Relaxed structures: amorphous SiO2/HfO2 with an oxide layer of 50% Ac and 50% Ga

Each slab has the added oxide between SiO2 below and HfO2 above. Learned potentials melted, quenched and relaxed it. DFT then relaxed only its middle, for up to 12 steps.

A slab (Ac4Ga4Hf24O108Si24), relaxed in r2SCAN:
164
Lattice="10.5 0 0 0 10.5 0 0 0 29" pbc="T T F"
O 8.869 8.301 5.181
O 10.175 5.834 5.303
O 0.759 0.532 5.439
O 6.502 7.397 5.429
O 6.655 10.052 5.432
O 0.396 3.266 5.484
O 6.299 2.237 5.568
O 8.28 4 5.583
O 0.887 8.255 5.743
Si 7.415 8.677 5.826
Si 10.03 7.358 5.869
Si 9.808 4.388 5.977
O 5.803 4.938 5.981
Si 6.811 3.659 6.175
Si 0.844 1.93 6.29
Si 6.358 0.833 6.413
Si 0.954 9.727 6.425
Si 6.037 6.415 6.624
O 2.39 1.992 6.853
O 4.859 0.7 7.129
O 2.43 9.941 7.093
O 7.738 0.859 7.311
O 4.779 7.23 7.266
O 9.678 7.114 7.433
O 10.159 9.803 7.447
O 10.222 1.77 7.489
O 7.6 8.695 7.468
Si 3.263 0.778 7.563
O 9.866 4.404 7.592
O 6.827 3.411 7.771
O 7.197 6.24 7.783
Si 9.21 0.554 7.958
Si 8.287 7.394 8.201
O 2.878 5.903 8.333
O 4.265 3.652 8.59
Si 3.914 7.117 8.609
Si 5.823 3.375 9.019
O 3.012 0.858 9.133
O 1.549 3.826 9.116
Si 10.444 4.265 9.119
Si 3.001 4.512 9.18
O 3.055 8.306 9.305
O 9.091 0.457 9.553
O 5.891 1.906 9.721
O 5.028 6.789 9.752
O 8.623 7.57 9.765
O 10.437 5.698 9.92
O 9.555 3.298 10.009
O 6.193 4.468 10.155
O 0.699 8.119 10.514
Si 2.474 0.947 10.633
Si 9.953 7.073 10.568
Ga 9.763 1.663 10.722
O 3.584 4.875 10.682
Si 2.283 8.374 10.728
Si 5.116 5.517 10.752
O 1.068 1.512 11.048
Si 5.316 1.517 11.159
O 2.48 9.913 11.283
O 3.708 1.702 11.355
O 5.649 10.467 11.55
O 2.789 7.543 12.027
O 5.521 6.018 12.216
O 9.507 7.006 12.154
O 5.918 2.487 12.327
O 8.988 1.451 12.415
Ga 4.251 7.019 13.022
O 9.843 9.516 13.044
Si 5.67 10.073 13.129
Si 8.757 0.235 13.388
Si 9.72 7.919 13.467
O 4.827 8.751 13.499
O 7.25 10.062 13.541
O 3.671 3.208 13.646
Si 5.07 2.441 13.712
O 4.844 0.781 13.931
Ac 2.159 9.778 13.897
O 0.645 7.587 14.217
O 4.088 6.085 14.596
O 8.565 7.832 14.612
Ga 3.157 4.501 14.797
O 5.981 2.967 14.947
O 9.018 0.553 14.991
O 1.377 1.409 14.994
O 1.458 4.879 15.36
O 9.341 5.266 15.689
Ac 6.633 6.258 15.73
Ac 9.843 2.9 15.921
Hf 0.308 6.441 15.934
O 3.178 10.071 16.036
Hf 8.323 9.41 16.093
O 3.548 3.382 16.349
O 6.576 8.655 16.264
Hf 2.502 1.341 16.538
O 10.138 8.485 16.668
Hf 5.843 2.765 16.927
O 7.24 4.15 17.003
O 7.152 1.204 17.126
O 4.85 6.666 17.41
O 1.28 2.801 17.625
O 1.069 0.312 17.779
O 4.397 1.439 17.791
O 1.326 6.021 17.755
O 8.051 6.381 17.921
Ac 4.884 9.395 17.924
Hf 2.624 4.302 18.032
O 8.383 9.66 18.188
Ga 10.299 9.546 18.279
O 9.166 2.747 18.515
O 4.626 4.115 18.521
Hf 8.029 4.431 18.88
Hf 7.917 1.124 19.082
O 6.61 2.793 19.226
O 3.151 8.023 19.187
Hf 4.832 6.359 19.298
Hf 1.213 1.548 19.437
Hf 1.5 7.085 19.471
Hf 8.182 7.434 19.52
O 6.233 7.944 19.467
O 10.247 8.142 19.465
Hf 4.589 2.227 19.634
O 2.663 3.019 19.645
O 6.167 0.374 19.847
O 9.91 0.433 19.837
O 2.851 5.545 19.845
O 2.855 0.497 19.881
O 6.546 5.421 19.943
O 9.513 5.509 19.89
O 1.09 1.503 21.522
O 4.593 1.498 21.521
O 8.098 1.502 21.526
O 4.595 6.749 21.531
O 1.093 6.754 21.534
O 8.101 6.751 21.53
O 1.097 4.226 21.73
O 4.593 4.222 21.72
O 8.098 4.225 21.725
O 1.097 9.473 21.722
O 4.598 9.471 21.716
O 8.101 9.474 21.719
Hf 2.848 0.088 22.002
Hf 6.349 0.089 22.005
Hf 9.849 0.093 22.008
Hf 2.846 5.34 22.017
Hf 6.346 5.339 22.011
Hf 9.847 5.343 22.018
Hf 1.095 2.751 23.112
Hf 4.594 2.751 23.107
Hf 8.096 2.753 23.112
Hf 1.098 8.007 23.117
Hf 4.599 8.005 23.111
Hf 8.1 8.005 23.112
O 2.843 1.458 23.473
O 6.345 1.458 23.478
O 9.845 1.46 23.482
O 2.847 3.899 23.544
O 6.342 3.9 23.535
O 9.845 3.902 23.544
O 2.848 6.712 23.488
O 6.351 6.709 23.482
O 9.847 6.713 23.492
O 2.851 9.154 23.535
O 6.349 9.152 23.533
O 9.849 9.156 23.54

A slab (Ac4Ga4Hf24O108Si24), relaxed in r2SCAN:
164
Lattice="10.5 0 0 0 10.5 0 0 0 29" pbc="T T F"
O 4.819 0.511 5.173
O 2.461 5.691 5.337
O 5.513 8.206 5.325
O 1.726 8.403 5.44
O 7.354 10.024 5.441
O 10.147 10.12 5.413
O 2.208 0.648 5.501
O 3.628 3.132 5.527
O 5.112 5.533 5.514
O 7.657 6.452 5.478
O 10.402 6.494 5.707
Si 3.611 1.467 5.85
Si 5.764 9.775 5.769
Si 3.704 4.766 5.94
Si 6.106 6.777 5.917
Si 1.202 9.896 5.92
Si 1.471 6.856 5.975
Si 8.765 9.824 6.258
Si 8.962 6.721 6.449
O 8.879 8.307 6.854
O 8.666 0.412 7.447
O 5.441 9.821 7.375
O 3.866 1.414 7.45
O 6.324 6.992 7.522
O 1.096 9.805 7.524
O 8.414 3.063 7.595
O 3.632 4.993 7.56
O 1.766 6.825 7.584
O 8.94 5.704 7.729
Si 7.987 1.631 8.244
Si 5.03 0.634 8.267
O 6.371 1.542 8.317
Si 3.048 6.274 8.405
Si 8.961 4.293 8.525
O 4.09 7.516 8.603
O 1.162 1.6 8.695
O 0.04 3.918 8.886
Si 1.042 0.003 8.967
Si 5.643 7.287 8.964
O 4.67 0.201 9.736
O 8.31 1.455 9.814
Si 0.821 2.781 9.756
O 6.196 8.551 9.843
O 10.149 10.11 9.784
O 8.217 4.377 9.939
O 3.04 5.666 9.916
O 5.638 6.032 9.988
O 2.153 10.051 10.007
O 1.928 3.526 10.615
Si 9.459 0.801 10.699
Si 5.226 9.527 10.716
O 0.01 1.979 10.945
Si 4.382 5.51 10.89
O 3.892 8.803 11.293
O 4.851 4.114 11.519
Si 8.372 4.851 11.516
Si 2.647 9.841 11.544
O 8.258 6.439 11.562
Ga 1.116 4.747 11.66
O 1.336 6.639 11.887
Ac 9.835 8.069 11.966
O 5.911 10.287 11.955
O 9.026 0.076 12.054
O 9.867 4.45 12.131
O 3.979 6.361 12.205
O 3.372 0.632 12.278
O 7.327 3.986 12.399
O 1.448 9.417 12.5
Si 4.906 0.692 12.919
Si 5.76 3.762 12.862
O 5.442 2.183 13.003
Si 2.571 6.339 12.992
O 2.037 4.797 13.312
Si 9.046 0.227 13.745
O 7.623 0.75 14.146
O 9.284 9.131 14.12
O 10.274 1.185 14.177
O 5.531 4.553 14.237
O 2.684 7.296 14.254
O 4.746 10.489 14.367
Ac 0.178 3.636 14.733
Ac 1.898 10.424 14.898
O 8.637 6.437 15.231
Ga 6.35 0.217 15.331
O 2.131 2.304 15.423
O 6.938 9.093 16.031
Hf 8.813 8.163 16.063
O 6.135 1.786 16.158
O 2.356 5.144 16.206
Hf 3.248 7.005 16.187
Ac 6.688 5.175 16.286
Ga 3.081 3.424 16.457
O 2.529 8.781 16.503
O 10.396 9.404 16.524
O 10.184 4.188 16.924
O 5.032 7.113 17.002
O 4.552 3.458 17.525
O 10.264 7.054 17.768
O 7.7 7.358 17.773
O 7.361 3.494 17.949
O 4.879 10.485 17.873
O 1.907 0.257 18.041
O 2.296 6.912 18.05
O 7.424 0.103 18.087
Hf 6.103 1.817 18.086
O 1.984 3.361 18.121
Hf 0.865 5.266 18.076
Hf 1.057 8.735 18.051
Hf 6.206 8.852 18.088
Ga 1.095 1.795 18.64
O 9.853 1.816 19.081
Hf 3.544 0.022 19.43
Hf 8.815 7.04 19.449
O 9.948 9.027 19.378
Hf 3.618 3.615 19.515
Hf 8.561 3.657 19.497
O 9.971 5.177 19.512
O 4.711 5.29 19.529
O 4.722 8.599 19.484
Hf 8.706 0.106 19.57
O 4.669 1.847 19.609
Hf 3.638 6.902 19.609
O 2.205 8.848 19.899
O 7.428 8.778 19.934
O 7.458 1.863 20.01
O 2.161 5.247 19.953
O 7.559 5.411 19.982
O 2.225 1.77 20.079
O 3.366 0.077 21.618
O 8.621 0.074 21.635
O 3.365 3.564 21.617
O 8.617 3.564 21.635
O 3.36 7.062 21.616
O 8.613 7.068 21.634
O 0.838 0.066 21.823
O 6.092 0.069 21.826
O 0.835 3.564 21.821
O 6.091 3.566 21.827
O 0.832 7.063 21.817
O 6.087 7.068 21.821
Hf 1.952 1.816 22.103
Hf 7.207 1.817 22.12
Hf 1.949 5.314 22.101
Hf 7.203 5.317 22.117
Hf 1.947 8.815 22.099
Hf 7.202 8.817 22.118
Hf 4.615 0.069 23.206
Hf 9.871 0.064 23.218
Hf 4.612 3.565 23.208
Hf 9.869 3.562 23.218
Hf 4.611 7.065 23.205
Hf 9.867 7.062 23.217
O 0.519 1.813 23.638
O 3.321 1.821 23.578
O 5.761 1.816 23.64
O 8.575 1.816 23.596
O 0.514 5.313 23.635
O 3.318 5.317 23.574
O 5.758 5.319 23.635
O 8.571 5.315 23.591
O 0.514 8.81 23.633
O 3.318 8.818 23.568
O 5.757 8.816 23.636
O 8.572 8.817 23.591

A slab (Ac4Ga4Hf24O108Si24), relaxed in r2SCAN:
164
Lattice="10.5 0 0 0 10.5 0 0 0 29" pbc="T T F"
O 3.666 2.724 5.335
O 3.032 5.545 5.258
O 1.016 7.548 5.293
O 10.329 9.98 5.484
O 8.821 7.913 5.559
O 4.324 0.111 5.72
O 6.169 8.656 5.683
O 1.853 0.997 5.866
O 6.963 6.157 5.923
Si 2.386 6.914 5.94
O 3.54 8.05 5.921
O 9.912 2.078 5.98
Si 3.625 4.202 6.025
Si 10.304 8.427 5.962
Si 3.38 1.358 6.187
Si 7.364 7.682 6.227
Si 0.332 0.782 6.302
Si 4.714 9.126 6.264
O 7.902 3.769 6.412
O 5.187 4.408 6.392
O 10.488 4.592 6.704
Si 9.413 3.357 6.847
Si 6.7 4.818 6.769
O 2.556 3.998 7.248
O 1.871 6.428 7.424
O 10.494 8.426 7.592
Si 1.29 4.928 7.66
O 3.558 1.579 7.794
O 7.48 7.823 7.826
O 0.295 0.471 7.905
O 4.841 9.188 7.866
O 9.469 2.91 8.408
O 6.757 5.049 8.38
Si 10.331 9.633 8.681
O 4.723 3.605 9.008
O 5.573 0.822 9.115
Si 4.426 1.983 9.107
O 0.973 4.772 9.247
O 8.797 9.478 9.181
Si 7.694 8.316 9.331
Si 5.104 9.759 9.346
Si 6.13 4.287 9.64
Si 8.843 2.825 9.873
O 6.372 8.99 9.94
O 7.262 3.146 10.025
O 0.544 9.834 10.092
O 8.023 7.073 10.321
O 9.124 1.333 10.412
O 3.853 9.567 10.361
O 3.945 1.825 10.649
Si 0.601 4.657 10.818
Si 10.482 0.601 10.94
O 9.704 3.774 10.894
O 6.05 5.355 10.865
O 1.187 1.649 11.034
O 2.619 7.256 10.965
Si 3.004 8.688 11.487
Si 7.094 6.48 11.551
O 1.841 3.894 11.68
O 0.391 5.935 11.721
Si 4.581 1.543 12.13
O 1.844 9.648 12.18
O 6.343 7.64 12.31
O 10.009 0.261 12.448
Si 1.763 2.384 12.362
O 5.472 2.871 12.518
O 5.374 0.228 12.563
O 8.052 5.785 12.671
O 10.098 8.321 12.819
O 3.17 1.776 12.949
O 3.819 8.357 12.893
Ac 2.958 5.895 12.982
Si 0.487 9.594 13.083
Ga 5.503 8.971 13.196
Hf 9.815 6.485 13.395
Ac 8.957 2.546 13.567
O 0.866 2.212 13.669
Si 5.508 3.562 14.007
O 5.033 5.091 14.031
O 10.173 4.668 14.152
O 7.035 3.651 14.566
O 1.387 6.937 14.603
O 0.846 9.931 14.611
O 2.418 4.111 14.853
O 5.942 8.48 14.941
O 7.861 1.124 15.045
O 4.877 2.502 15.084
O 9.055 7.12 15.25
Ga 1.83 8.552 15.384
Ac 2.594 1.592 15.566
Ac 6.843 6.035 15.577
O 3.3 9.584 15.635
Hf 0.81 4.582 15.804
Hf 6.634 1.975 16.191
Ga 4.997 9.323 16.227
O 9.551 3.56 16.458
O 5.335 0.529 16.915
O 6.794 3.856 17.121
Hf 9.778 7.604 17.066
O 1.045 8.719 17.106
O 1.52 3.188 17.246
O 0.816 6.024 17.198
O 8.396 6.04 17.576
O 8.691 9.129 17.752
O 7.747 1.677 17.946
O 4.971 8.656 17.915
Hf 8.739 3.505 18.186
O 4.933 5.71 18.175
O 2.096 0.771 18.27
Ga 5.615 4.054 18.568
O 4.882 2.397 18.826
Hf 1.636 9.351 18.914
Hf 8.639 0.195 19.004
Hf 5.008 0.436 19.013
O 9.977 1.955 18.983
Hf 1.421 2.497 19.043
Hf 1.33 5.833 19.141
O 10.178 7.221 19.213
O 2.606 7.413 19.202
Hf 4.742 7.292 19.281
Hf 8.245 6.527 19.48
O 2.607 4.277 19.567
O 7.135 4.536 19.633
O 10.208 4.476 19.56
O 3.478 9.768 19.747
O 10.387 9.852 19.724
O 6.75 10.242 19.657
O 6.664 7.526 19.771
O 1.48 0.575 21.322
O 4.987 0.577 21.317
O 8.49 0.571 21.326
O 1.476 5.822 21.322
O 4.985 5.822 21.318
O 8.482 5.821 21.322
O 1.48 3.298 21.511
O 4.983 3.3 21.511
O 8.481 3.293 21.511
O 1.484 8.55 21.514
O 8.49 8.547 21.514
O 4.988 8.552 21.502
Hf 3.231 4.418 21.804
Hf 6.734 4.418 21.805
Hf 10.229 4.417 21.804
Hf 3.237 9.669 21.8
Hf 6.741 9.669 21.8
Hf 10.237 9.67 21.811
Hf 1.482 1.833 22.903
Hf 4.984 1.835 22.901
Hf 8.483 1.833 22.907
Hf 1.481 7.084 22.903
Hf 4.984 7.087 22.895
Hf 8.483 7.082 22.904
O 3.239 0.545 23.268
O 6.735 0.546 23.27
O 10.237 0.544 23.283
O 3.232 2.986 23.331
O 6.732 2.987 23.335
O 10.231 2.985 23.331
O 3.232 5.797 23.268
O 6.734 5.796 23.274
O 10.231 5.793 23.274
O 3.237 8.236 23.325
O 6.732 8.237 23.326
O 10.234 8.235 23.339

A slab (Ac4Ga4Hf24O108Si24), relaxed in r2SCAN:
164
Lattice="10.5 0 0 0 10.5 0 0 0 29" pbc="T T F"
O 9.397 2.346 5.106
O 0.727 4.237 5.14
O 8.346 4.826 5.113
Si 9.644 3.925 5.508
O 1.41 1.772 5.576
O 10.32 10.194 5.597
O 6.551 6.678 5.72
O 3.377 3.662 5.784
Si 10.37 1.303 5.892
Si 1.814 3.294 5.986
O 2.364 9.515 6.101
Si 7.235 5.285 6.23
O 4.699 8.564 6.325
O 6.019 4.172 6.375
O 4.219 6.012 6.645
Si 0.819 9.331 6.552
Si 5.361 7.169 6.712
Si 4.443 4.417 6.767
O 0.429 7.787 6.88
O 9.6 4.135 7.095
Si 3.451 9.07 7.229
O 9.992 1.498 7.474
O 1.483 3.366 7.584
O 7.773 5.666 7.739
O 2.749 7.837 8.067
O 0.869 9.965 8.052
Si 0.24 4.218 8.214
Si 1.226 7.245 8.229
O 5.928 7.349 8.24
O 4.053 10.207 8.232
O 4.112 3.984 8.292
O 0.948 5.666 8.325
Si 10.428 0.563 8.727
Si 7.279 6.69 8.923
O 6.609 10.323 8.934
O 8.122 8.059 9.21
Si 5.087 0.164 9.356
O 9.124 10.473 9.464
O 4.825 1.746 9.598
Si 4.079 3.186 9.681
O 10.418 3.657 9.664
O 0.707 7.841 9.655
Si 7.79 9.551 9.767
O 0.682 1.245 9.997
O 2.549 3.039 10.199
O 7.309 5.799 10.276
Si 1.016 2.771 10.475
O 4.797 4.137 10.742
O 4.8 9.767 10.651
Si 1.058 8.051 11.231
O 7.553 9.694 11.339
O 2.438 8.951 11.366
Si 3.945 9.127 11.836
Si 7.708 5.474 11.86
O 1.206 6.616 11.926
O 0.565 2.905 12.011
O 9.212 4.812 11.986
O 10.485 8.993 12.013
Ac 9.245 0.749 12.215
Si 5.145 3.978 12.31
O 4.564 7.7 12.334
O 6.743 4.225 12.396
O 4.619 2.498 12.746
O 7.58 6.759 12.748
Si 10.07 3.86 12.97
O 4.364 5.122 13.142
O 4.25 10.166 13.093
Si 4.268 6.655 13.632
Si 4.858 1.166 13.675
O 9.172 2.759 13.705
Ga 1.136 6.389 13.737
O 6.438 0.973 13.845
Ac 6.842 8.747 13.755
Ga 10.414 9.022 13.943
O 0.556 4.638 14.015
O 8.822 9.878 14.045
O 0.836 0.13 14.191
O 2.802 6.999 14.211
O 5.229 7.197 14.787
O 0.145 7.486 14.76
O 3.944 1.225 15.004
O 1.399 2.284 15.644
Si 0.742 0.789 15.682
Ac 7.572 2.527 15.681
O 5.363 3.469 15.836
Ac 3.656 9.068 15.757
Ga 0.613 3.95 15.975
O 9.329 4.383 16.227
O 9.737 0.864 16.339
Hf 3.607 2.841 16.296
O 2.358 4.58 16.281
O 5.855 9.76 16.361
O 1.686 10.327 16.607
O 7.423 1.255 17.921
O 3.638 1.472 17.864
O 0.537 3.911 18.002
O 7.384 3.876 18
O 4.018 3.943 18.112
O 0.519 6.379 18.083
O 7.425 6.356 18.079
O 4.005 6.482 18.087
Hf 9.21 5.027 18.155
O 3.883 9.367 18.175
Hf 9.311 0.241 18.297
Hf 2.234 5.102 18.35
Hf 5.962 10.217 18.269
Hf 5.722 5.093 18.44
O 7.851 9.247 18.525
O 0.126 9.264 18.641
O 0.52 1.334 18.711
Hf 2.065 10.442 18.661
Hf 7.433 2.516 19.628
Hf 7.403 7.618 19.626
Hf 3.957 7.811 19.617
Hf 3.962 2.502 19.658
O 9.241 3.685 19.741
Hf 0.575 7.603 19.653
Ga 0.482 2.854 19.765
O 5.732 8.816 19.754
O 5.693 1.138 19.938
O 2.202 3.655 19.853
O 5.729 3.705 19.917
O 2.215 8.841 19.932
O 9.228 6.644 20.044
O 8.879 1.022 20.103
O 5.733 6.343 20.081
O 2.254 6.358 20.074
O 2.58 1.048 20.205
O 0.473 2.305 21.753
O 3.979 2.301 21.751
O 7.479 2.303 21.752
O 0.471 7.557 21.765
O 3.978 7.553 21.763
O 7.479 7.555 21.764
O 3.98 10.274 21.948
O 0.481 5.03 21.959
O 3.981 5.028 21.954
O 7.482 5.028 21.956
O 0.48 10.277 21.951
O 7.481 10.275 21.951
Hf 2.23 0.891 22.234
Hf 5.732 0.89 22.234
Hf 9.23 0.893 22.237
Hf 2.23 6.143 22.248
Hf 5.732 6.142 22.248
Hf 9.23 6.146 22.251
Hf 0.481 3.554 23.34
Hf 3.981 3.552 23.337
Hf 7.482 3.552 23.339
Hf 0.479 8.81 23.347
Hf 3.98 8.808 23.343
Hf 7.48 8.808 23.346
O 2.229 2.26 23.705
O 5.73 2.259 23.706
O 9.229 2.26 23.712
O 2.228 7.514 23.718
O 5.729 7.513 23.72
O 9.227 7.514 23.726
O 2.234 4.7 23.771
O 5.731 4.699 23.77
O 9.232 4.701 23.772
O 2.231 9.955 23.765
O 5.729 9.955 23.766
O 9.23 9.957 23.768

A slab (Ac4Ga4Hf24O108Si24), relaxed in r2SCAN:
164
Lattice="10.5 0 0 0 10.5 0 0 0 29" pbc="T T F"
O 9.19 0.723 5.087
O 6.332 1.3 5.066
O 3.861 0.31 5.23
O 1.359 10.039 5.313
O 3.289 8.157 5.493
O 3.444 5.372 5.646
Si 7.74 1.018 5.84
Si 4.929 1.329 5.92
Si 2.856 9.693 5.875
Si 10.483 0.13 5.958
O 4.402 2.863 6
Si 3.821 6.833 6.272
O 5.456 6.79 6.289
O 1.947 3.514 6.645
Si 3.469 4.04 6.595
O 7.414 4.981 6.559
O 7.447 10.14 6.622
O 8.003 7.577 6.655
O 0.426 1.409 6.828
O 7.867 2.301 6.827
O 9.841 3.925 6.793
O 9.927 9.384 6.831
Si 6.879 6.454 6.984
Si 0.567 2.962 7.219
Si 8.284 3.799 7.255
Si 8.409 9.022 7.26
O 5.157 0.792 7.453
O 3.045 9.826 7.506
O 3.082 6.84 7.75
O 3.98 4.497 8.1
O 5.314 8.679 8.274
Si 4.472 10.071 8.279
O 6.716 6.516 8.603
O 0.556 2.949 8.837
O 8.104 3.951 8.847
Si 3.395 5.801 8.944
O 8.279 9.181 8.852
O 10.116 0.508 9.429
Si 5.738 7.535 9.448
O 7.679 1.271 9.629
O 5.837 3.085 9.819
O 4.224 10.448 9.81
Si 8.63 10.479 9.799
Si 0.521 1.744 9.904
Si 7.393 2.885 9.893
O 4.5 6.561 9.852
O 2.016 1.132 9.973
O 2.361 5.295 10.041
Si 2.932 0.042 10.797
Ac 3.877 3.145 10.909
O 6.111 8.105 10.949
O 0.133 2.413 11.326
O 8.152 3.262 11.292
O 8.726 9.864 11.262
O 2.385 9.173 11.405
O 10.257 5.07 11.651
Si 9.633 3.632 11.846
O 3.462 0.99 12.008
Ac 1.513 6.598 12.019
O 5.559 3.151 12.642
Si 6.274 7.633 12.558
O 6.083 6.055 12.653
Si 8.339 9.633 12.803
O 7.775 8.11 12.946
O 3.257 4.848 13.07
O 7.327 0.239 13.313
Ga 5.121 4.748 13.389
O 9.412 3.374 13.463
O 9.773 9.629 13.582
O 5.327 8.307 13.768
Ac 3.334 9.95 13.813
O 2.163 7.739 14.083
Ac 6.974 2.254 14.331
O 0.865 4.993 14.548
Si 9.967 4.186 14.788
Ga 2.639 4.516 14.802
O 1.224 0.219 14.985
Si 10.425 9.736 15.041
O 5.169 4.06 15.109
O 4.852 1.21 15.249
O 8.767 5.176 15.204
O 2.612 2.794 15.558
O 0.125 8.311 15.747
O 10.135 2.952 15.823
Hf 5.566 8.234 15.916
O 3.349 5.804 15.973
Hf 1.989 7.475 16.038
O 9.55 0.1 16.148
O 3.599 8.843 16.109
O 6.276 6.444 16.243
O 6.977 9.469 16.151
Si 3.868 1.952 16.261
Hf 0.856 1.59 16.561
Ga 8.093 5.814 16.746
Hf 5.084 4.872 16.946
O 2.938 0.819 16.996
Ga 8.537 9.323 17.064
O 4.539 2.82 17.523
O 7.037 4.348 17.455
O 1.145 6.216 17.48
O 8.521 7.458 17.573
O 1.256 3.421 17.969
O 9.474 4.923 18.05
O 1.824 8.598 17.958
O 5.012 8.303 18.073
Si 0.601 4.89 18.244
Hf 3.44 9.655 18.248
O 0.555 0.924 18.374
O 8.188 2.041 18.454
O 4.373 5.54 18.698
O 8.396 9.704 18.869
O 5.759 0.521 19.176
Hf 8.072 3.901 19.173
Hf 1.371 7.309 19.536
O 3.095 0.7 19.568
Hf 4.596 2.107 19.598
O 7.103 5.959 19.56
Hf 8.248 7.634 19.602
Hf 7.601 0.795 19.738
Hf 1.261 2.18 19.681
O 0.952 5.405 19.735
Hf 5.096 7.044 19.669
O 3.218 8.141 20.075
O 10.158 8.109 20.14
O 6.469 2.997 20.172
O 9.977 3.118 20.176
O 3.005 3.191 20.199
O 6.559 8.447 20.252
O 1.304 1.837 21.802
O 4.801 1.838 21.804
O 8.303 1.837 21.803
O 1.305 7.088 21.806
O 4.802 7.087 21.807
O 8.3 7.089 21.807
O 1.302 4.359 21.995
O 4.802 4.36 21.999
O 8.303 4.36 21.997
O 1.302 9.609 21.997
O 4.805 9.612 21.996
O 8.301 9.609 22
Hf 3.051 3.241 22.288
Hf 6.552 3.242 22.288
Hf 10.052 3.241 22.287
Hf 3.053 8.492 22.29
Hf 6.551 8.49 22.293
Hf 10.052 8.491 22.291
Hf 1.303 0.576 23.384
Hf 4.804 0.576 23.385
Hf 8.303 0.575 23.386
Hf 1.303 5.825 23.385
Hf 4.801 5.825 23.388
Hf 8.302 5.825 23.386
O 3.051 1.865 23.76
O 6.553 1.86 23.755
O 10.052 1.861 23.756
O 3.049 4.674 23.814
O 6.553 4.67 23.817
O 10.053 4.672 23.815
O 3.052 7.116 23.763
O 6.549 7.111 23.762
O 10.052 7.112 23.76
O 3.053 9.926 23.813
O 6.551 9.919 23.822
O 10.053 9.922 23.818

A slab (Ac4Ga4Hf24O108Si24), relaxed in r2SCAN:
164
Lattice="10.5 0 0 0 10.5 0 0 0 29" pbc="T T F"
O 3.067 4.83 5.126
O 5.625 4.54 5.246
O 4.667 7.1 5.194
O 2.52 8.545 5.322
O 5.421 1.825 5.507
O 1.335 2.779 5.536
Si 4.436 5.567 5.64
O 4.965 9.688 5.639
O 0.708 10.421 5.579
O 0.04 7.7 5.656
O 9.241 5.176 5.767
Si 4.02 8.399 5.931
O 3.071 0.876 6.027
O 7.597 3.036 6.005
Si 1.106 8.886 6.039
Si 1.522 1.25 6.142
Si 5.995 3.208 6.111
Si 2.011 4.146 6.168
Si 4.64 0.647 6.273
Si 10.241 6.297 6.434
O 1.077 5.396 6.622
Si 8.636 4.002 6.736
O 4.352 5.691 7.261
O 9.753 3.099 7.477
O 2.792 3.655 7.521
O 5.402 3.393 7.635
O 3.855 8.33 7.56
O 1.115 1.322 7.687
O 1.316 8.785 7.665
O 7.228 9.544 7.805
O 5.012 0.699 7.857
O 7.817 4.798 7.892
O 9.558 6.74 7.853
Si 4.153 4.334 8.12
Si 10.461 2.067 8.495
Si 2.661 8.774 8.583
Si 6.101 10.427 8.711
O 9.354 0.925 8.835
Si 8.626 5.834 8.822
Si 7.424 8.59 9.119
O 7.553 7.014 9.309
O 2.934 10.13 9.389
O 6.894 0.971 9.673
O 4.094 4.088 9.714
O 2.345 7.614 9.675
O 5.901 9.083 9.694
O 0.614 2.616 9.835
Si 8.429 0.519 10.062
O 9.182 5.116 10.131
O 8.43 9.353 10.166
O 4.846 6.413 10.669
Ac 2.465 1.525 10.763
Si 3.973 5.141 10.979
O 2.365 5.43 11.036
Si 1.802 6.951 11.015
O 0.184 6.947 11.088
O 8.874 1.163 11.447
Si 9.651 5.782 11.561
Ac 6.303 7.633 11.959
O 0.89 0.544 12.335
O 4.401 4.436 12.373
O 8.391 6.301 12.403
O 2.341 7.63 12.402
O 10.455 4.75 12.497
Si 9.926 1.053 12.667
O 4.111 1.476 12.999
O 4.705 9.266 12.976
O 6.678 0.422 13.229
O 1.952 3.125 13.21
Si 5.067 0.261 13.482
O 9.919 2.434 13.524
Si 0.477 3.676 13.582
O 9.267 10.479 13.745
Ga 4.071 5.327 13.914
Si 1.885 7.432 13.951
O 7.564 8.494 14
O 5.14 6.788 14.112
O 0.334 7.69 14.19
Si 7.732 10.078 14.191
Ga 3.157 2.336 14.379
O 2.417 5.985 14.505
Ga 4.518 8.458 14.797
O 2.652 8.559 14.881
O 0.43 4.37 15.045
Ac 8.855 6.576 14.951
O 4.723 0.081 15.056
O 3.908 3.954 15.197
Ac 0.627 10.021 15.508
O 7.548 10.498 15.708
O 2.249 1.629 15.804
O 5.838 2.201 16.27
Hf 1.982 4.646 16.381
O 5.331 8.584 16.461
O 9.716 8.29 16.579
Hf 5.852 0.288 16.746
Hf 5.186 3.815 17.046
O 6.408 5.439 17.021
O 3.784 6.014 17.33
O 8.869 5.748 17.382
O 1.146 6.177 17.406
O 0.874 3.519 17.578
O 3.366 3.468 17.675
O 0.716 0.456 17.788
Hf 5.558 7.106 17.859
O 4.097 0.531 18.017
Hf 2.324 1.748 18.013
O 7.392 0.577 18.222
Hf 9.958 7.223 18.18
O 7.202 8.141 18.304
O 6.396 3.349 18.745
Hf 2.611 6.881 18.71
O 1.265 8.337 18.739
Hf 7.713 5.041 18.898
O 4.17 8.177 19.067
O 8.991 3.304 19.333
Hf 0.505 4.046 19.502
Hf 0.477 10.017 19.529
Hf 7.555 1.999 19.606
O 6.136 6.027 19.645
O 9.439 8.634 19.566
Hf 7.648 9.509 19.553
Ga 4.105 9.979 19.628
O 1.641 2.528 19.744
O 9.39 5.803 19.899
O 2.371 0.116 19.979
O 1.99 5.546 19.969
O 5.856 0.217 20.101
O 9.14 0.575 20.06
O 0.512 4.354 21.665
O 4.009 4.352 21.666
O 7.509 4.353 21.664
O 0.511 9.604 21.663
O 4.009 9.602 21.664
O 7.511 9.603 21.661
O 0.512 1.631 21.857
O 4.011 1.63 21.858
O 7.51 1.63 21.857
O 0.511 6.88 21.858
O 4.011 6.879 21.861
O 7.512 6.88 21.857
Hf 2.26 0.517 22.148
Hf 5.76 0.517 22.147
Hf 9.261 0.518 22.146
Hf 2.26 5.766 22.15
Hf 5.761 5.766 22.149
Hf 9.261 5.767 22.148
Hf 0.512 3.102 23.247
Hf 4.011 3.102 23.249
Hf 7.511 3.102 23.248
Hf 0.511 8.354 23.248
Hf 4.012 8.352 23.248
Hf 7.511 8.353 23.245
O 2.258 4.397 23.624
O 5.76 4.398 23.623
O 9.261 4.396 23.621
O 2.259 9.648 23.621
O 5.761 9.648 23.62
O 9.259 9.647 23.618
O 2.262 1.955 23.672
O 5.761 1.957 23.672
O 9.26 1.955 23.671
O 2.261 7.206 23.673
O 5.762 7.208 23.671
O 9.261 7.206 23.673
